Relaxed structures from a DFT study of SiBr3I adsorbed on Si-terminated NbSi2(10-12)

They can include metastable forms and reference structures, such as a clean host or a free molecule. Learned potentials proposed many of the starting structures, and made any amorphous part.

A slab (Br3INb27Si61), relaxed in rev-vdW-DF2 with the first 45 atoms held:
92
Lattice="14.3393 0 0 -4.658 10.7008 0 0 0 27.5" pbc="T T F"
Si 10.837 1.617 6
Si 6.56 2.243 6.037
Si -0.275 5.184 6
Si 9.787 5.81 6.037
Si 2.952 8.751 6
Si -1.325 9.377 6.037
Si 13.782 0.504 6.487
Si 2.67 4.071 6.487
Si 5.897 7.638 6.487
Nb 8.364 0.541 6.881
Si 4.105 1.081 6.863
Nb 11.592 4.108 6.881
Si 7.332 4.648 6.863
Nb 0.479 7.674 6.881
Si 10.559 8.215 6.863
Nb 0.284 2.986 7.313
Nb 3.511 6.553 7.313
Nb 6.738 10.12 7.313
Nb 1.702 0.082 7.744
Nb 4.929 3.648 7.744
Nb 8.156 7.215 7.744
Si 9.119 3.031 7.763
Si -1.993 6.598 7.763
Si 1.234 10.165 7.763
Si 12.238 1.901 8.138
Si 1.126 5.468 8.138
Si 4.353 9.035 8.138
Si 6.803 2.023 8.588
Si 2.526 2.649 8.626
Si 10.03 5.59 8.588
Si 5.753 6.216 8.626
Si -1.082 9.157 8.588
Si 8.981 9.783 8.626
Si 9.748 0.911 9.076
Si -1.364 4.478 9.076
Si 1.863 8.045 9.076
Nb 4.331 0.947 9.47
Si 0.071 1.487 9.451
Nb 7.558 4.514 9.47
Si 3.298 5.054 9.451
Nb 10.785 8.081 9.47
Si 6.525 8.621 9.451
Nb 10.589 3.393 9.901
Nb -0.523 6.96 9.901
Nb 2.704 10.526 9.901
Nb 11.999 0.498 10.305
Si 5.081 3.42 10.326
Nb 0.894 4.06 10.307
Si 8.31 6.986 10.325
Nb 4.121 7.624 10.31
Si -2.782 10.56 10.344
Si 8.221 2.304 10.709
Si 11.448 5.871 10.711
Si 0.326 9.439 10.723
Si 12.83 3.074 11.181
Si 1.721 6.632 11.182
Si 9.154 9.542 11.192
Si 4.953 10.204 11.178
Si 2.721 2.415 11.256
Si 5.954 5.994 11.257
Si 5.698 1.317 11.719
Si 8.937 4.891 11.708
Si -2.187 8.464 11.733
Nb 0.29 1.38 12.023
Nb 3.534 4.948 12.036
Nb 6.76 8.515 12.035
Si 10.464 1.897 12.209
Si -0.65 5.46 12.207
Si 2.601 9.009 12.19
Nb 6.588 3.766 12.412
Nb 9.808 7.334 12.418
Nb 3.343 0.203 12.493
Si 12.279 0.22 12.938
Nb 7.974 0.886 12.861
Si 1.146 3.766 12.945
Nb 11.193 4.45 12.866
Si 4.393 7.356 12.949
Nb 0.082 8.009 12.87
Si 4.215 2.673 13.191
Si 7.433 6.203 13.21
Si -3.821 9.786 13.168
Si 12.797 2.589 13.578
Si 8.926 3.294 13.602
Si 1.679 6.133 13.576
Si -2.184 6.833 13.602
Si 4.939 9.74 13.573
Si 1.11 10.382 13.572
I -1.538 10.263 15.614
Br 2.085 3.206 16.497
Br 13.814 0.682 16.584
Si 1.624 1.087 16.993
Br 2.055 0.706 19.137

A slab (Br3INb27Si61), relaxed in rev-vdW-DF2 with the first 45 atoms held:
92
Lattice="14.3393 0 0 -4.658 10.7008 0 0 0 27.5" pbc="T T F"
Si 10.837 1.617 6
Si 6.56 2.243 6.037
Si -0.275 5.184 6
Si 9.787 5.81 6.037
Si 2.952 8.751 6
Si -1.325 9.377 6.037
Si 13.782 0.504 6.487
Si 2.67 4.071 6.487
Si 5.897 7.638 6.487
Nb 8.364 0.541 6.881
Si 4.105 1.081 6.863
Nb 11.592 4.108 6.881
Si 7.332 4.648 6.863
Nb 0.479 7.674 6.881
Si 10.559 8.215 6.863
Nb 0.284 2.986 7.313
Nb 3.511 6.553 7.313
Nb 6.738 10.12 7.313
Nb 1.702 0.082 7.744
Nb 4.929 3.648 7.744
Nb 8.156 7.215 7.744
Si 9.119 3.031 7.763
Si -1.993 6.598 7.763
Si 1.234 10.165 7.763
Si 12.238 1.901 8.138
Si 1.126 5.468 8.138
Si 4.353 9.035 8.138
Si 6.803 2.023 8.588
Si 2.526 2.649 8.626
Si 10.03 5.59 8.588
Si 5.753 6.216 8.626
Si -1.082 9.157 8.588
Si 8.981 9.783 8.626
Si 9.748 0.911 9.076
Si -1.364 4.478 9.076
Si 1.863 8.045 9.076
Nb 4.331 0.947 9.47
Si 0.071 1.487 9.451
Nb 7.558 4.514 9.47
Si 3.298 5.054 9.451
Nb 10.785 8.081 9.47
Si 6.525 8.621 9.451
Nb 10.589 3.393 9.901
Nb -0.523 6.96 9.901
Nb 2.704 10.526 9.901
Nb 12.008 0.499 10.314
Si 5.084 3.424 10.32
Nb 0.893 4.063 10.315
Si 8.311 6.993 10.321
Nb 4.121 7.627 10.31
Si -2.798 10.572 10.316
Si 8.22 2.306 10.709
Si 11.449 5.865 10.745
Si 0.337 9.44 10.706
Si 12.835 3.082 11.164
Si 5.959 6.001 11.249
Si 1.724 6.634 11.18
Si 9.183 9.571 11.249
Si 4.954 10.202 11.182
Si 2.734 2.439 11.255
Si 5.707 1.33 11.712
Si 8.96 4.901 11.71
Si -2.16 8.49 11.663
Nb 0.32 1.383 12.027
Nb 3.54 4.952 12.038
Nb 6.768 8.515 12.036
Si 10.468 1.884 12.209
Si -0.653 5.475 12.243
Si 2.578 9.033 12.209
Nb 3.359 0.213 12.405
Nb 6.588 3.776 12.4
Nb 9.811 7.356 12.412
Nb 7.964 0.873 12.858
Si 4.394 7.341 12.946
Nb 0.088 8.031 12.865
Si 12.279 0.191 12.954
Si 1.157 3.803 12.951
Nb 11.216 4.444 12.951
Si 4.2 2.637 13.215
Si 7.435 6.203 13.204
Si -3.682 9.779 13.204
Si 12.848 2.548 13.518
Si 8.884 3.263 13.545
Si 1.71 6.184 13.578
Si -2.193 6.976 13.567
Si 4.889 9.694 13.573
Si 1.032 10.431 13.606
I 11.285 5.058 15.928
Br 10.272 1.352 16.402
Br -0.58 2.234 16.832
Si 11.661 2.894 17.189
Br 11.352 3.272 19.352

A slab (Br3INb27Si61), relaxed in rev-vdW-DF2 with the first 45 atoms held:
92
Lattice="14.3393 0 0 -4.658 10.7008 0 0 0 27.5" pbc="T T F"
Si 10.837 1.617 6
Si 6.56 2.243 6.037
Si -0.275 5.184 6
Si 9.787 5.81 6.037
Si 2.952 8.751 6
Si -1.325 9.377 6.037
Si 13.782 0.504 6.487
Si 2.67 4.071 6.487
Si 5.897 7.638 6.487
Nb 8.364 0.541 6.881
Si 4.105 1.081 6.863
Nb 11.592 4.108 6.881
Si 7.332 4.648 6.863
Nb 0.479 7.674 6.881
Si 10.559 8.215 6.863
Nb 0.284 2.986 7.313
Nb 3.511 6.553 7.313
Nb 6.738 10.12 7.313
Nb 1.702 0.082 7.744
Nb 4.929 3.648 7.744
Nb 8.156 7.215 7.744
Si 9.119 3.031 7.763
Si -1.993 6.598 7.763
Si 1.234 10.165 7.763
Si 12.238 1.901 8.138
Si 1.126 5.468 8.138
Si 4.353 9.035 8.138
Si 6.803 2.023 8.588
Si 2.526 2.649 8.626
Si 10.03 5.59 8.588
Si 5.753 6.216 8.626
Si -1.082 9.157 8.588
Si 8.981 9.783 8.626
Si 9.748 0.911 9.076
Si -1.364 4.478 9.076
Si 1.863 8.045 9.076
Nb 4.331 0.947 9.47
Si 0.071 1.487 9.451
Nb 7.558 4.514 9.47
Si 3.298 5.054 9.451
Nb 10.785 8.081 9.47
Si 6.525 8.621 9.451
Nb 10.589 3.393 9.901
Nb -0.523 6.96 9.901
Nb 2.704 10.526 9.901
Nb 12.008 0.499 10.315
Si 5.08 3.423 10.317
Nb 0.892 4.062 10.308
Si 8.313 6.996 10.317
Nb 4.121 7.629 10.309
Si -2.796 10.568 10.317
Si 8.218 2.299 10.707
Si 11.451 5.873 10.74
Si 0.337 9.439 10.707
Si 12.834 3.078 11.166
Si 5.954 6.003 11.244
Si 1.725 6.633 11.174
Si 4.953 10.2 11.182
Si 2.732 2.435 11.254
Si 9.181 9.572 11.254
Si 5.704 1.329 11.714
Si 8.956 4.903 11.712
Si -2.167 8.481 11.678
Nb 0.316 1.382 12.029
Nb 3.54 4.952 12.039
Nb 6.768 8.517 12.036
Si 10.477 1.889 12.219
Si -0.643 5.466 12.23
Si 2.579 9.028 12.211
Nb 3.36 0.21 12.407
Nb 6.577 3.779 12.393
Nb 9.813 7.356 12.4
Nb 7.962 0.867 12.861
Si 1.171 3.802 12.936
Nb 11.211 4.455 12.95
Si 4.394 7.352 12.947
Nb 0.081 8.024 12.86
Si 12.279 0.201 12.958
Si 4.197 2.636 13.215
Si 7.421 6.211 13.199
Si -3.674 9.771 13.206
Si 12.862 2.575 13.529
Si 8.851 3.236 13.528
Si 1.721 6.198 13.573
Si -2.194 6.931 13.572
Si 4.906 9.71 13.578
Si 1.031 10.425 13.603
I 10.569 4.464 15.87
Br 0.05 4.288 16.583
Br -1.593 7.441 17.317
Si -1.815 5.23 17.361
Br 12.135 4.545 19.44

A slab (Br3INb27Si61), relaxed in rev-vdW-DF2 with the first 45 atoms held:
92
Lattice="14.3393 0 0 -4.658 10.7008 0 0 0 27.5" pbc="T T F"
Si 10.837 1.617 6
Si 6.56 2.243 6.037
Si -0.275 5.184 6
Si 9.787 5.81 6.037
Si 2.952 8.751 6
Si -1.325 9.377 6.037
Si 13.782 0.504 6.487
Si 2.67 4.071 6.487
Si 5.897 7.638 6.487
Nb 8.364 0.541 6.881
Si 4.105 1.081 6.863
Nb 11.592 4.108 6.881
Si 7.332 4.648 6.863
Nb 0.479 7.674 6.881
Si 10.559 8.215 6.863
Nb 0.284 2.986 7.313
Nb 3.511 6.553 7.313
Nb 6.738 10.12 7.313
Nb 1.702 0.082 7.744
Nb 4.929 3.648 7.744
Nb 8.156 7.215 7.744
Si 9.119 3.031 7.763
Si -1.993 6.598 7.763
Si 1.234 10.165 7.763
Si 12.238 1.901 8.138
Si 1.126 5.468 8.138
Si 4.353 9.035 8.138
Si 6.803 2.023 8.588
Si 2.526 2.649 8.626
Si 10.03 5.59 8.588
Si 5.753 6.216 8.626
Si -1.082 9.157 8.588
Si 8.981 9.783 8.626
Si 9.748 0.911 9.076
Si -1.364 4.478 9.076
Si 1.863 8.045 9.076
Nb 4.331 0.947 9.47
Si 0.071 1.487 9.451
Nb 7.558 4.514 9.47
Si 3.298 5.054 9.451
Nb 10.785 8.081 9.47
Si 6.525 8.621 9.451
Nb 10.589 3.393 9.901
Nb -0.523 6.96 9.901
Nb 2.704 10.526 9.901
Nb 12.006 0.495 10.31
Si 5.091 3.43 10.317
Nb 0.896 4.068 10.318
Si 8.306 6.99 10.315
Nb 4.119 7.63 10.31
Si -2.799 10.565 10.317
Si 8.222 2.306 10.706
Si 11.445 5.866 10.708
Si 0.341 9.442 10.742
Si 1.723 6.639 11.145
Si 12.839 3.066 11.183
Si 9.183 9.573 11.244
Si 4.953 10.196 11.165
Si 2.728 2.437 11.255
Si 5.958 6.003 11.255
Si 5.715 1.342 11.685
Si 8.93 4.896 11.714
Si -2.152 8.474 11.699
Nb 0.314 1.382 12.039
Nb 3.547 4.946 12.026
Nb 6.767 8.518 12.041
Si 10.465 1.895 12.213
Si -0.634 5.451 12.226
Si 2.583 9.041 12.232
Nb 3.358 0.217 12.404
Nb 6.587 3.776 12.406
Nb 9.801 7.348 12.389
Si 12.283 0.219 12.946
Nb 7.965 0.893 12.857
Nb 11.188 4.431 12.86
Si 4.39 7.383 12.941
Si 1.172 3.774 12.96
Nb 0.102 8.014 12.95
Si 4.21 2.637 13.207
Si 7.423 6.201 13.215
Si -3.684 9.773 13.2
Si 1.79 6.166 13.504
Si -2.272 6.808 13.502
Si 12.79 2.578 13.58
Si 8.915 3.293 13.605
Si 4.98 9.797 13.562
Si 1.033 10.494 13.589
I -0.506 7.824 15.863
Br 3.028 9.35 16.585
Br 2.641 5.757 16.742
Si 1.669 7.715 17.234
Br 1.225 7.802 19.412

A slab (Br3INb27Si61), relaxed in rev-vdW-DF2 with the first 45 atoms held:
92
Lattice="14.3393 0 0 -4.658 10.7008 0 0 0 27.5" pbc="T T F"
Si 10.837 1.617 6
Si 6.56 2.243 6.037
Si -0.275 5.184 6
Si 9.787 5.81 6.037
Si 2.952 8.751 6
Si -1.325 9.377 6.037
Si 13.782 0.504 6.487
Si 2.67 4.071 6.487
Si 5.897 7.638 6.487
Nb 8.364 0.541 6.881
Si 4.105 1.081 6.863
Nb 11.592 4.108 6.881
Si 7.332 4.648 6.863
Nb 0.479 7.674 6.881
Si 10.559 8.215 6.863
Nb 0.284 2.986 7.313
Nb 3.511 6.553 7.313
Nb 6.738 10.12 7.313
Nb 1.702 0.082 7.744
Nb 4.929 3.648 7.744
Nb 8.156 7.215 7.744
Si 9.119 3.031 7.763
Si -1.993 6.598 7.763
Si 1.234 10.165 7.763
Si 12.238 1.901 8.138
Si 1.126 5.468 8.138
Si 4.353 9.035 8.138
Si 6.803 2.023 8.588
Si 2.526 2.649 8.626
Si 10.03 5.59 8.588
Si 5.753 6.216 8.626
Si -1.082 9.157 8.588
Si 8.981 9.783 8.626
Si 9.748 0.911 9.076
Si -1.364 4.478 9.076
Si 1.863 8.045 9.076
Nb 4.331 0.947 9.47
Si 0.071 1.487 9.451
Nb 7.558 4.514 9.47
Si 3.298 5.054 9.451
Nb 10.785 8.081 9.47
Si 6.525 8.621 9.451
Nb 10.589 3.393 9.901
Nb -0.523 6.96 9.901
Nb 2.704 10.526 9.901
Nb 11.998 0.498 10.305
Si 5.08 3.43 10.32
Nb 0.896 4.064 10.315
Si 8.307 6.982 10.322
Nb 4.119 7.627 10.314
Si -2.78 10.562 10.343
Si 8.223 2.305 10.703
Si 11.449 5.871 10.709
Si 0.326 9.438 10.746
Si 2.723 2.413 11.249
Si 12.833 3.075 11.187
Si 1.716 6.652 11.196
Si 9.149 9.535 11.172
Si 4.951 10.203 11.177
Si 5.955 5.998 11.256
Si 5.718 1.334 11.674
Si 8.937 4.889 11.709
Si -2.171 8.464 11.749
Nb 0.29 1.375 12.033
Nb 3.537 4.951 12.028
Nb 6.76 8.516 12.034
Si 10.465 1.898 12.207
Si -0.653 5.464 12.206
Si 2.59 9.02 12.222
Nb 6.592 3.774 12.406
Nb 9.809 7.33 12.406
Nb 3.356 0.219 12.493
Si 12.274 0.209 12.94
Nb 7.975 0.893 12.859
Nb 11.192 4.446 12.864
Nb 0.091 8.011 12.928
Si 1.143 3.738 12.955
Si 4.392 7.36 12.952
Si -3.843 9.765 13.147
Si 4.239 2.682 13.166
Si 7.433 6.202 13.21
Si 1.079 10.48 13.54
Si 12.764 2.564 13.582
Si 8.923 3.292 13.604
Si 1.657 6.051 13.56
Si -2.21 6.821 13.592
Si 4.938 9.746 13.573
I 2.486 0.164 15.525
Br 0.557 8.193 16.021
Si -0.315 10.038 17.038
Br 5.928 0.86 17.341
Br -1.182 9.428 18.989
